Relaxed structures: Pnma TlAgTe(001) on P63/mmc WSe2(0001)

2 cells of TlAgTe(001) on 9 of WSe2(0001), with [1-10] along [11-20]; the film is strained by +1.5% and −1.8% in the plane and −0.1% along its normal. The learned potential PET-MAD placed the film on the substrate, for up to three pairs of terminations. DFT then relaxed up to 6 Å on each side of the interface, with the rest of the substrate held and the rest of the film rigid, and the same atoms of each slab alone.

The interface (24 Ag, 72 Se, 24 Te, 24 Tl and 36 W atoms), relaxed in r2SCAN+rVV10:
180
Lattice="9.8979 0 0 -4.949 8.5719 0 0 0 64" pbc="T T F"
Se 1.656 0.946 7.557
Se 4.955 0.946 7.557
Se 8.255 0.946 7.557
Se 0.006 3.803 7.557
Se 3.306 3.803 7.557
Se 6.605 3.803 7.557
Se -1.643 6.66 7.557
Se 1.656 6.66 7.557
Se 4.955 6.66 7.557
W 0.004 1.898 9.221
W 3.303 1.898 9.221
W 6.602 1.898 9.221
W -1.646 4.755 9.221
W 1.653 4.755 9.221
W 4.953 4.755 9.221
W -3.296 7.613 9.221
W 0.004 7.613 9.221
W 3.303 7.613 9.221
Se 1.654 0.945 10.881
Se 4.953 0.945 10.881
Se 8.252 0.945 10.881
Se 0.004 3.802 10.881
Se 3.303 3.802 10.881
Se 6.603 3.802 10.881
Se -1.646 6.66 10.881
Se 1.653 6.66 10.881
Se 4.953 6.66 10.881
Se 0 1.905 14.197
Se 3.299 1.905 14.197
Se 6.599 1.905 14.197
Se -1.65 4.762 14.197
Se 1.65 4.762 14.197
Se 4.949 4.762 14.197
Se -3.299 7.619 14.197
Se 0 7.619 14.197
Se 3.299 7.619 14.197
W 1.65 0.952 15.863
W 4.949 0.952 15.863
W 8.248 0.952 15.863
W 0 3.81 15.863
W 3.299 3.81 15.863
W 6.599 3.81 15.863
W -1.65 6.667 15.863
W 1.65 6.667 15.863
W 4.949 6.667 15.863
Se 0 1.905 17.53
Se 3.299 1.905 17.53
Se 6.599 1.905 17.53
Se -1.65 4.762 17.53
Se 1.65 4.762 17.53
Se 4.949 4.762 17.53
Se -3.299 7.619 17.53
Se 0 7.619 17.53
Se 3.299 7.619 17.53
Se 1.65 0.952 20.739
Se 4.949 0.952 20.739
Se 8.248 0.952 20.739
Se 0 3.81 20.739
Se 3.299 3.81 20.739
Se 6.599 3.81 20.739
Se -1.65 6.667 20.739
Se 1.65 6.667 20.739
Se 4.949 6.667 20.739
W 0 1.905 22.405
W 3.299 1.905 22.405
W 6.599 1.905 22.405
W -1.65 4.762 22.405
W 1.65 4.762 22.405
W 4.949 4.762 22.405
W -3.299 7.619 22.405
W 0 7.619 22.405
W 3.299 7.619 22.405
Se 1.65 0.952 24.071
Se 4.949 0.952 24.071
Se 8.248 0.952 24.071
Se 0 3.81 24.071
Se 3.299 3.81 24.071
Se 6.599 3.81 24.071
Se -1.65 6.667 24.071
Se 1.65 6.667 24.071
Se 4.949 6.667 24.071
Se 0.032 1.916 27.362
Se 3.338 1.916 27.37
Se 6.631 1.919 27.378
Se -1.62 4.778 27.363
Se 1.691 4.783 27.359
Se 4.986 4.774 27.364
Se -3.269 7.633 27.369
Se 0.032 7.641 27.371
Se 3.33 7.641 27.366
W 1.685 0.972 29.032
W 4.984 0.968 29.047
W 8.282 0.968 29.042
W 0.04 3.828 29.016
W 3.339 3.824 29.029
W 6.631 3.825 29.041
W -1.612 6.681 29.033
W 1.684 6.688 29.03
W 4.971 6.675 29.031
Se 0.038 1.931 30.69
Se 3.331 1.924 30.709
Se 6.636 1.923 30.72
Se -1.605 4.775 30.689
Se 1.691 4.782 30.688
Se 4.979 4.776 30.708
Se -3.278 7.628 30.683
Se 0.035 7.631 30.711
Se 3.33 7.633 30.708
Tl 0.125 3.914 33.647
Tl -2.275 8.318 33.725
Te -2.878 5.125 34.226
Te -0.425 0.747 34.264
Ag 2.319 7.857 35.043
Ag 4.83 3.672 35.05
Ag 7.667 2.62 35.649
Te 2.545 5.175 35.711
Ag 5.154 6.832 35.677
Te 5.123 0.979 35.776
Tl 1.734 1.916 36.59
Tl -0.737 6.239 36.578
Tl 3.035 8.45 37.841
Tl 5.506 4.153 37.869
Te -1.043 3.216 38.209
Te -3.525 7.492 38.218
Ag 4.234 0.506 38.402
Ag 1.737 4.78 38.383
Ag 0.384 1.199 39.675
Ag -2.091 5.485 39.675
Te 2.991 2.639 39.858
Te 0.516 6.925 39.858
Tl 6.465 1.827 40.418
Tl 3.991 6.112 40.418
Tl 0.274 3.96 41.59
Tl -2.2 8.246 41.59
Te 9.177 0.491 42.151
Te 6.703 4.777 42.151
Ag 4.091 3.336 42.337
Ag 1.616 7.622 42.337
Ag 7.78 2.544 43.59
Ag 5.306 6.83 43.59
Te 5.179 1.107 43.771
Te 2.704 5.393 43.771
Tl 1.699 1.921 44.327
Tl -0.775 6.206 44.327
Tl 5.406 4.071 45.508
Tl 2.931 8.357 45.508
Te -1.006 3.249 46.063
Te -3.48 7.535 46.063
Ag 4.074 0.404 46.245
Ag 1.599 4.69 46.245
Ag 0.384 1.199 47.498
Ag -2.091 5.485 47.498
Te 2.991 2.639 47.681
Te 0.516 6.925 47.681
Tl 6.465 1.827 48.241
Tl 3.991 6.112 48.241
Tl 0.274 3.96 49.412
Tl -2.2 8.246 49.412
Te 9.177 0.491 49.973
Te 6.703 4.777 49.973
Ag 4.091 3.336 50.159
Ag 1.616 7.622 50.159
Ag 7.85 2.588 51.462
Ag 5.375 6.874 51.462
Te 5.131 1.065 51.636
Te 2.656 5.351 51.636
Tl 1.788 1.989 51.916
Tl -0.687 6.275 51.916
Tl 5.455 4.085 53.269
Tl 2.981 8.371 53.269
Te -1.16 3.108 54.106
Te -3.634 7.394 54.106
Ag 3.923 0.377 54.178
Ag 1.449 4.663 54.178
Ag 1.125 1.566 54.73
Ag -1.349 5.851 54.73
Te 3.384 2.928 55.636
Te 0.909 7.214 55.636
Tl 6.315 1.758 56.426
Tl 3.841 6.045 56.426

The strained slab of Pnma TlAgTe(001) alone (24 Ag, 24 Te and 24 Tl atoms), relaxed in r2SCAN+rVV10:
72
Lattice="9.8979 0 0 -4.949 8.5719 0 0 0 38.4" pbc="T T F"
Tl 0.184 3.923 7.759
Tl -2.292 8.214 7.77
Te -0.323 0.775 8.463
Te -2.795 5.064 8.458
Ag 4.883 3.726 9.405
Ag 2.404 8.008 9.405
Ag 7.714 2.561 9.916
Ag 5.244 6.844 9.917
Te 5.057 0.975 10.004
Te 2.584 5.259 10.005
Tl 1.758 1.946 10.851
Tl -0.717 6.234 10.851
Tl 5.532 4.145 12.192
Tl 3.059 8.431 12.19
Te -1.032 3.211 12.49
Te -3.506 7.497 12.492
Ag 4.26 0.513 12.661
Ag 1.783 4.798 12.661
Ag 0.408 1.205 13.962
Ag -2.067 5.491 13.962
Te 3.014 2.645 14.145
Te 0.54 6.931 14.145
Tl 6.489 1.833 14.705
Tl 4.015 6.119 14.705
Tl 0.298 3.966 15.877
Tl -2.177 8.252 15.877
Te 9.201 0.497 16.438
Te 6.727 4.783 16.438
Ag 4.115 3.342 16.624
Ag 1.64 7.628 16.624
Ag 7.804 2.55 17.877
Ag 5.33 6.836 17.877
Te 5.203 1.113 18.058
Te 2.728 5.399 18.058
Tl 1.723 1.927 18.614
Tl -0.752 6.213 18.614
Tl 5.43 4.077 19.795
Tl 2.955 8.363 19.795
Te -0.982 3.255 20.35
Te -3.456 7.541 20.35
Ag 4.098 0.41 20.532
Ag 1.623 4.696 20.532
Ag 0.408 1.205 21.785
Ag -2.067 5.491 21.785
Te 3.014 2.645 21.968
Te 0.54 6.931 21.968
Tl 6.489 1.833 22.528
Tl 4.015 6.119 22.528
Tl 0.298 3.966 23.699
Tl -2.177 8.252 23.699
Te 9.201 0.497 24.26
Te 6.727 4.783 24.26
Ag 4.115 3.342 24.446
Ag 1.64 7.628 24.446
Ag 7.874 2.594 25.748
Ag 5.399 6.88 25.748
Te 5.155 1.071 25.923
Te 2.68 5.357 25.923
Tl 1.812 1.995 26.203
Tl -0.663 6.281 26.203
Tl 5.479 4.091 27.556
Tl 3.005 8.377 27.556
Te -1.136 3.115 28.393
Te -3.61 7.4 28.393
Ag 3.947 0.383 28.464
Ag 1.473 4.669 28.464
Ag 1.149 1.572 29.017
Ag -1.325 5.858 29.017
Te 3.408 2.934 29.923
Te 0.933 7.22 29.923
Tl 6.339 1.765 30.713
Tl 3.864 6.051 30.713

The interface (24 Ag, 72 Se, 24 Te, 24 Tl and 36 W atoms), relaxed in r2SCAN+rVV10:
180
Lattice="9.8979 0 0 -4.949 8.5719 0 0 0 61.44" pbc="T T F"
Se 1.656 0.946 6.535
Se 4.955 0.946 6.535
Se 8.255 0.946 6.535
Se 0.006 3.803 6.535
Se 3.306 3.803 6.535
Se 6.605 3.803 6.535
Se -1.643 6.66 6.535
Se 1.656 6.66 6.535
Se 4.955 6.66 6.535
W 0.004 1.898 8.198
W 3.303 1.898 8.198
W 6.602 1.898 8.198
W -1.646 4.755 8.198
W 1.653 4.755 8.198
W 4.953 4.755 8.198
W -3.296 7.613 8.198
W 0.004 7.613 8.198
W 3.303 7.613 8.198
Se 1.654 0.945 9.859
Se 4.953 0.945 9.859
Se 8.252 0.945 9.859
Se 0.004 3.802 9.859
Se 3.303 3.802 9.859
Se 6.603 3.802 9.859
Se -1.646 6.66 9.859
Se 1.653 6.66 9.859
Se 4.953 6.66 9.859
Se 0 1.905 13.175
Se 3.299 1.905 13.175
Se 6.599 1.905 13.175
Se -1.65 4.762 13.175
Se 1.65 4.762 13.175
Se 4.949 4.762 13.175
Se -3.299 7.619 13.175
Se 0 7.619 13.175
Se 3.299 7.619 13.175
W 1.65 0.952 14.841
W 4.949 0.952 14.841
W 8.248 0.952 14.841
W 0 3.81 14.841
W 3.299 3.81 14.841
W 6.599 3.81 14.841
W -1.65 6.667 14.841
W 1.65 6.667 14.841
W 4.949 6.667 14.841
Se 0 1.905 16.507
Se 3.299 1.905 16.507
Se 6.599 1.905 16.507
Se -1.65 4.762 16.507
Se 1.65 4.762 16.507
Se 4.949 4.762 16.507
Se -3.299 7.619 16.507
Se 0 7.619 16.507
Se 3.299 7.619 16.507
Se 1.65 0.952 19.717
Se 4.949 0.952 19.717
Se 8.248 0.952 19.717
Se 0 3.81 19.717
Se 3.299 3.81 19.717
Se 6.599 3.81 19.717
Se -1.65 6.667 19.717
Se 1.65 6.667 19.717
Se 4.949 6.667 19.717
W 0 1.905 21.383
W 3.299 1.905 21.383
W 6.599 1.905 21.383
W -1.65 4.762 21.383
W 1.65 4.762 21.383
W 4.949 4.762 21.383
W -3.299 7.619 21.383
W 0 7.619 21.383
W 3.299 7.619 21.383
Se 1.65 0.952 23.049
Se 4.949 0.952 23.049
Se 8.248 0.952 23.049
Se 0 3.81 23.049
Se 3.299 3.81 23.049
Se 6.599 3.81 23.049
Se -1.65 6.667 23.049
Se 1.65 6.667 23.049
Se 4.949 6.667 23.049
Se 3.254 1.859 26.33
Se 6.555 1.863 26.349
Se -1.696 4.727 26.343
Se 1.597 4.731 26.328
Se 4.911 4.73 26.328
Se -3.344 7.583 26.342
Se -0.05 7.582 26.343
Se 3.25 7.59 26.346
Se -0.047 1.868 26.351
W 1.609 0.915 28.01
W 4.902 0.914 28.011
W 8.201 0.915 28.021
W -0.043 3.779 28.01
W 3.257 3.776 27.979
W 6.549 3.772 28.005
W -1.696 6.631 28.014
W 1.601 6.632 28.008
W 4.899 6.628 28.003
Se -0.038 1.874 29.677
Se 3.257 1.888 29.657
Se 6.545 1.87 29.688
Se -1.704 4.722 29.672
Se 1.624 4.722 29.654
Se 4.896 4.722 29.671
Se -3.355 7.576 29.671
Se -0.046 7.582 29.688
Se 3.251 7.576 29.686
Te 2.709 0.471 32.853
Te 0.189 4.8 32.863
Tl -0.565 1.479 33.135
Tl -3.063 5.756 33.063
Ag 4.971 1.786 33.303
Ag 2.446 6.104 33.346
Tl 2.759 3.381 34.723
Tl 0.256 7.677 34.77
Te 6.665 2.8 35.071
Te 4.199 7.081 35.075
Ag 1.839 0.008 35.428
Ag -0.655 4.309 35.438
Ag 7.767 0.576 36.493
Ag 5.271 4.848 36.485
Te 0.545 2.128 36.854
Te -1.953 6.406 36.878
Tl 4.15 1.341 37.378
Tl 1.672 5.628 37.371
Tl 7.808 3.466 38.518
Tl 5.333 7.752 38.518
Te 4.338 4.284 39.079
Te 1.864 8.569 39.079
Ag 1.726 2.843 39.265
Ag -0.748 7.129 39.265
Ag 5.416 2.05 40.518
Ag 2.941 6.336 40.518
Te 2.814 0.614 40.699
Te 0.34 4.9 40.699
Tl -0.665 1.427 41.255
Tl -3.14 5.713 41.255
Tl 3.041 3.578 42.436
Tl 0.567 7.864 42.436
Te 6.528 2.755 42.991
Te 4.054 7.041 42.991
Ag -0.765 4.197 43.173
Ag -3.24 8.483 43.173
Ag 7.917 0.705 44.426
Ag 5.443 4.991 44.426
Te 0.626 2.146 44.609
Te -1.848 6.432 44.609
Tl 4.101 1.333 45.169
Tl 1.626 5.619 45.169
Tl 7.808 3.466 46.34
Tl 5.333 7.752 46.34
Te 4.338 4.284 46.901
Te 1.864 8.569 46.901
Ag 1.726 2.843 47.087
Ag -0.748 7.129 47.087
Ag 5.416 2.05 48.341
Ag 2.941 6.336 48.341
Te 2.814 0.614 48.522
Te 0.34 4.9 48.522
Tl -0.665 1.427 49.078
Tl -3.14 5.713 49.078
Tl 2.992 3.552 50.198
Tl 0.518 7.838 50.198
Te 6.616 2.782 50.761
Te 4.141 7.068 50.761
Ag -0.673 4.28 51.08
Ag -3.148 8.566 51.08
Ag 7.789 0.611 52.264
Ag 5.315 4.897 52.264
Te 0.507 2.108 52.476
Te -1.968 6.394 52.476
Tl 4.391 1.512 52.79
Tl 1.916 5.798 52.79
Ag 2.292 3.164 54.11
Ag -0.183 7.45 54.11
Tl 7.659 3.37 54.481
Tl 5.185 7.656 54.481
Te 6.963 0.111 54.897
Te 4.489 4.397 54.897

The strained slab of Pnma TlAgTe(001) alone (24 Ag, 24 Te and 24 Tl atoms), relaxed in r2SCAN+rVV10:
72
Lattice="9.8979 0 0 -4.949 8.5719 0 0 0 35.84" pbc="T T F"
Te 2.702 0.502 6.829
Te 0.226 4.787 6.829
Tl -0.489 1.522 7.305
Tl -2.962 5.808 7.304
Ag 4.889 1.754 7.616
Ag 2.408 6.043 7.624
Tl 2.757 3.381 8.871
Tl 0.284 7.674 8.882
Te 6.678 2.796 9.26
Te 4.204 7.083 9.261
Ag 1.858 0.024 9.434
Ag -0.619 4.311 9.434
Ag 7.806 0.593 10.644
Ag 5.327 4.876 10.641
Te 0.563 2.133 10.944
Te -1.913 6.418 10.946
Tl 4.153 1.334 11.506
Tl 1.68 5.618 11.504
Tl 7.816 3.459 12.637
Tl 5.341 7.745 12.637
Te 4.346 4.276 13.198
Te 1.872 8.562 13.198
Ag 1.734 2.836 13.384
Ag -0.74 7.122 13.384
Ag 5.424 2.043 14.637
Ag 2.949 6.329 14.637
Te 2.822 0.607 14.818
Te 0.348 4.893 14.818
Tl -0.657 1.42 15.375
Tl -3.132 5.706 15.375
Tl 3.049 3.571 16.555
Tl 0.575 7.857 16.555
Te 6.536 2.748 17.11
Te 4.061 7.034 17.11
Ag -0.757 4.19 17.293
Ag -3.232 8.476 17.293
Ag 7.925 0.698 18.545
Ag 5.451 4.984 18.545
Te 0.634 2.139 18.728
Te -1.84 6.425 18.728
Tl 4.109 1.326 19.288
Tl 1.634 5.612 19.288
Tl 7.816 3.459 20.46
Tl 5.341 7.745 20.46
Te 4.346 4.276 21.02
Te 1.872 8.562 21.02
Ag 1.734 2.836 21.207
Ag -0.74 7.122 21.207
Ag 5.424 2.043 22.46
Ag 2.949 6.329 22.46
Te 2.822 0.607 22.641
Te 0.348 4.893 22.641
Tl -0.657 1.42 23.197
Tl -3.132 5.706 23.197
Tl 3 3.545 24.317
Tl 0.526 7.831 24.317
Te 6.624 2.775 24.881
Te 4.149 7.061 24.881
Ag -0.665 4.272 25.199
Ag -3.14 8.558 25.199
Ag 7.797 0.604 26.383
Ag 5.323 4.889 26.383
Te 0.515 2.101 26.595
Te -1.96 6.387 26.595
Tl 4.399 1.505 26.909
Tl 1.924 5.791 26.909
Ag 2.3 3.157 28.229
Ag -0.175 7.443 28.229
Tl 7.667 3.363 28.6
Tl 5.193 7.649 28.6
Te 6.971 0.104 29.016
Te 4.497 4.39 29.016

The interface (24 Ag, 72 Se, 24 Te, 24 Tl and 36 W atoms), relaxed in r2SCAN+rVV10:
180
Lattice="9.8979 0 0 -4.949 8.5719 0 0 0 64" pbc="T T F"
Se 1.656 0.946 6.834
Se 4.955 0.946 6.834
Se 8.255 0.946 6.834
Se 0.006 3.803 6.834
Se 3.306 3.803 6.834
Se 6.605 3.803 6.834
Se -1.643 6.66 6.834
Se 1.656 6.66 6.834
Se 4.955 6.66 6.834
W 0.004 1.898 8.498
W 3.303 1.898 8.498
W 6.602 1.898 8.498
W -1.646 4.755 8.498
W 1.653 4.755 8.498
W 4.953 4.755 8.498
W -3.296 7.613 8.498
W 0.004 7.613 8.498
W 3.303 7.613 8.498
Se 1.654 0.945 10.158
Se 4.953 0.945 10.158
Se 8.252 0.945 10.158
Se 0.004 3.802 10.158
Se 3.303 3.802 10.158
Se 6.603 3.802 10.158
Se -1.646 6.66 10.158
Se 1.653 6.66 10.158
Se 4.953 6.66 10.158
Se 0 1.905 13.474
Se 3.299 1.905 13.474
Se 6.599 1.905 13.474
Se -1.65 4.762 13.474
Se 1.65 4.762 13.474
Se 4.949 4.762 13.474
Se -3.299 7.619 13.474
Se 0 7.619 13.474
Se 3.299 7.619 13.474
W 1.65 0.952 15.141
W 4.949 0.952 15.141
W 8.248 0.952 15.141
W 0 3.81 15.141
W 3.299 3.81 15.141
W 6.599 3.81 15.141
W -1.65 6.667 15.141
W 1.65 6.667 15.141
W 4.949 6.667 15.141
Se 0 1.905 16.807
Se 3.299 1.905 16.807
Se 6.599 1.905 16.807
Se -1.65 4.762 16.807
Se 1.65 4.762 16.807
Se 4.949 4.762 16.807
Se -3.299 7.619 16.807
Se 0 7.619 16.807
Se 3.299 7.619 16.807
Se 1.65 0.952 20.016
Se 4.949 0.952 20.016
Se 8.248 0.952 20.016
Se 0 3.81 20.016
Se 3.299 3.81 20.016
Se 6.599 3.81 20.016
Se -1.65 6.667 20.016
Se 1.65 6.667 20.016
Se 4.949 6.667 20.016
W 0 1.905 21.682
W 3.299 1.905 21.682
W 6.599 1.905 21.682
W -1.65 4.762 21.682
W 1.65 4.762 21.682
W 4.949 4.762 21.682
W -3.299 7.619 21.682
W 0 7.619 21.682
W 3.299 7.619 21.682
Se 1.65 0.952 23.349
Se 4.949 0.952 23.349
Se 8.248 0.952 23.349
Se 0 3.81 23.349
Se 3.299 3.81 23.349
Se 6.599 3.81 23.349
Se -1.65 6.667 23.349
Se 1.65 6.667 23.349
Se 4.949 6.667 23.349
Se 0.038 1.9 26.641
Se 3.34 1.903 26.634
Se 6.64 1.896 26.643
Se -1.608 4.752 26.64
Se 1.691 4.758 26.649
Se 4.99 4.758 26.649
Se -3.258 7.611 26.643
Se 0.046 7.607 26.639
Se 3.343 7.611 26.652
W 4.982 0.94 28.301
W 8.291 0.946 28.313
W 1.696 0.953 28.3
W 0.04 3.804 28.312
W 3.339 3.801 28.312
W 6.642 3.802 28.309
W -1.6 6.656 28.304
W 1.692 6.66 28.317
W 4.993 6.661 28.319
Se 0.051 1.897 29.971
Se 3.34 1.896 29.979
Se 6.626 1.891 29.963
Se 4.992 4.749 29.979
Se -1.608 4.757 29.978
Se 1.69 4.754 29.984
Se -3.24 7.624 29.96
Se 0.04 7.613 29.98
Se 3.342 7.616 29.988
Tl 8.28 2.586 32.955
Tl 5.633 6.735 32.99
Te 1.258 1.347 34.086
Te -1.247 5.692 34.103
Ag 9.002 0.08 35.254
Ag 6.521 4.384 35.261
Ag -0.472 3.191 35.749
Ag -2.918 7.545 35.716
Te 6.705 1.629 35.849
Te 4.213 5.903 35.903
Tl 3.343 2.545 36.374
Tl 0.87 6.84 36.382
Tl 9.631 0.459 38.035
Tl -2.747 4.762 38.036
Te 0.637 3.863 38.243
Te -1.831 8.154 38.246
Ag 5.793 1.086 38.453
Ag 3.3 5.358 38.492
Ag 2.021 1.827 39.722
Ag -0.453 6.113 39.722
Te 4.628 3.267 39.905
Te 2.154 7.553 39.905
Tl 8.103 2.455 40.465
Tl 5.628 6.741 40.465
Tl 4.386 0.302 41.636
Tl 1.911 4.588 41.636
Te 0.917 1.119 42.197
Te -1.558 5.405 42.197
Ag 5.728 3.965 42.383
Ag 3.254 8.251 42.383
Ag -0.48 3.172 43.637
Ag -2.955 7.458 43.637
Te 6.816 1.735 43.818
Te 4.342 6.021 43.818
Tl 3.336 2.549 44.374
Tl 0.862 6.835 44.374
Tl 9.518 0.413 45.555
Tl 7.043 4.699 45.555
Te 0.632 3.877 46.11
Te -1.843 8.163 46.11
Ag 5.711 1.032 46.292
Ag 3.237 5.318 46.292
Ag 2.021 1.827 47.545
Ag -0.453 6.113 47.545
Te 4.628 3.267 47.728
Te 2.154 7.553 47.728
Tl 8.103 2.455 48.288
Tl 5.628 6.741 48.288
Tl 4.386 0.302 49.459
Tl 1.911 4.588 49.459
Te 0.917 1.119 50.02
Te -1.558 5.405 50.02
Ag 5.728 3.965 50.206
Ag 3.254 8.251 50.206
Ag -0.412 3.214 51.469
Ag -2.887 7.5 51.469
Te 6.823 1.724 51.688
Te 4.348 6.01 51.688
Tl 3.424 2.608 51.882
Tl 0.95 6.894 51.882
Tl 9.527 0.405 53.521
Tl 7.052 4.691 53.521
Ag 5.579 0.997 54.115
Te 0.484 3.759 54.1
Ag 3.105 5.283 54.115
Te -1.99 8.045 54.1
Ag 2.773 2.224 54.668
Ag 0.298 6.51 54.668
Te 4.956 3.49 55.807
Te 2.481 7.776 55.807
Tl 4.729 0.502 57.145
Tl 2.255 4.788 57.145

The strained slab of Pnma TlAgTe(001) alone (24 Ag, 24 Te and 24 Tl atoms), relaxed in r2SCAN+rVV10:
72
Lattice="9.8979 0 0 -4.949 8.5719 0 0 0 38.4" pbc="T T F"
Tl 8.352 2.577 7.128
Tl 5.876 6.862 7.129
Te 1.277 1.342 8.411
Te -1.196 5.63 8.41
Ag 8.968 0.095 9.488
Ag 6.495 4.382 9.488
Ag -0.515 3.173 10.023
Ag -2.99 7.457 10.024
Te 6.683 1.629 10.062
Te 4.209 5.914 10.062
Tl 3.365 2.564 10.662
Tl 0.891 6.85 10.662
Tl -0.239 0.466 12.257
Tl -2.714 4.752 12.258
Te 0.654 3.862 12.496
Te -1.82 8.148 12.496
Ag 5.837 1.101 12.692
Ag 3.362 5.387 12.693
Ag 2.041 1.828 13.959
Ag -0.434 6.114 13.959
Te 4.647 3.268 14.142
Te 2.173 7.554 14.142
Tl 8.122 2.455 14.702
Tl 5.647 6.741 14.702
Tl 4.405 0.303 15.873
Tl 1.931 4.589 15.873
Te 0.936 1.12 16.434
Te -1.538 5.406 16.434
Ag 5.747 3.965 16.62
Ag 3.273 8.251 16.62
Ag -0.461 3.172 17.874
Ag -2.935 7.458 17.874
Te 6.836 1.736 18.055
Te 4.361 6.022 18.055
Tl 3.356 2.549 18.611
Tl 0.881 6.835 18.611
Tl 9.537 0.414 19.791
Tl 7.062 4.7 19.791
Te 0.651 3.878 20.347
Te -1.823 8.164 20.347
Ag 5.73 1.033 20.529
Ag 3.256 5.319 20.529
Ag 2.041 1.828 21.782
Ag -0.434 6.114 21.782
Te 4.647 3.268 21.965
Te 2.173 7.554 21.965
Tl 8.122 2.455 22.525
Tl 5.647 6.741 22.525
Tl 4.405 0.303 23.696
Tl 1.931 4.589 23.696
Te 0.936 1.12 24.257
Te -1.538 5.406 24.257
Ag 5.747 3.965 24.443
Ag 3.273 8.251 24.443
Ag -0.393 3.215 25.706
Ag -2.868 7.5 25.706
Te 6.842 1.725 25.925
Te 4.368 6.011 25.925
Tl 3.443 2.609 26.119
Tl 0.969 6.895 26.119
Tl 9.546 0.406 27.758
Tl 7.072 4.692 27.758
Te 0.503 3.76 28.337
Te -1.971 8.046 28.337
Ag 5.598 0.997 28.352
Ag 3.124 5.283 28.352
Ag 2.792 2.225 28.905
Ag 0.318 6.511 28.905
Te 4.975 3.491 30.044
Te 2.501 7.777 30.044
Tl 4.749 0.503 31.382
Tl 2.274 4.789 31.382
